Relaxed point defects in Sr5Mn5O13 (P4/m)

Each is one defect in a periodic cell, named by the atoms that it adds and removes. Nearby atoms may have rearranged, and its site needn't be the most stable one. Unless it was free, the lattice is the bulk crystal's, which may come from another functional.

One interstitial O atom (Mn10O27Sr10), relaxed in r2SCAN+U with the lattice free:
47
Lattice="0 0 7.6243 -8.5972 -0.0004 3.8121 8.5969 -8.6174 -15.2486" pbc="T T T"
O 0 -8.617 -9.529
Sr 6.166 -7.659 -9.515
O 3.544 -7.127 -9.517
Mn 0.02 -8.594 -7.623
O 1.847 -7.934 -7.623
Mn 3.444 -6.891 -7.623
O -0.619 -6.798 -7.623
O 5.225 -6.106 -7.623
O 2.477 -5.12 -7.623
O 0 -8.617 -5.717
Sr 6.166 -7.659 -5.731
O 3.544 -7.127 -5.728
O -1.599 -5.139 -5.72
Sr 0.933 -6.103 -5.65
O 1.777 -7.952 -3.811
O -0.718 -6.894 -3.811
Mn 3.442 -6.925 -3.811
O 5.153 -6.23 -3.811
Mn -1.666 -5.149 -3.811
O 2.573 -5.105 -3.811
O 0 -4.308 -3.811
Mn 1.666 -3.467 -3.811
Sr 0.933 -6.103 -1.972
Sr -0.933 -2.513 -1.972
O -1.599 -5.139 -1.901
Sr -4.299 -4.308 -1.905
O 1.599 -3.477 -1.902
Mn -1.728 -5.205 0.002
O -2.477 -3.495 0.002
Mn 1.727 -3.41 0.002
O -5.225 -2.509 0.002
O 0.619 -1.818 0.002
Mn -3.445 -1.724 0.002
O -1.847 -0.681 0.002
Mn -0.02 -0.022 0.002
Sr -4.299 -4.308 1.908
O 1.599 -3.477 1.905
O -3.544 -1.488 1.896
Sr -6.166 -0.957 1.894
Sr -0.933 -2.513 1.975
O -2.573 -3.511 3.814
O -5.154 -2.385 3.814
Mn -3.443 -1.69 3.814
O 0.718 -1.722 3.814
O -1.777 -0.664 3.814
O -3.544 -1.488 5.731
Sr -6.166 -0.957 5.734
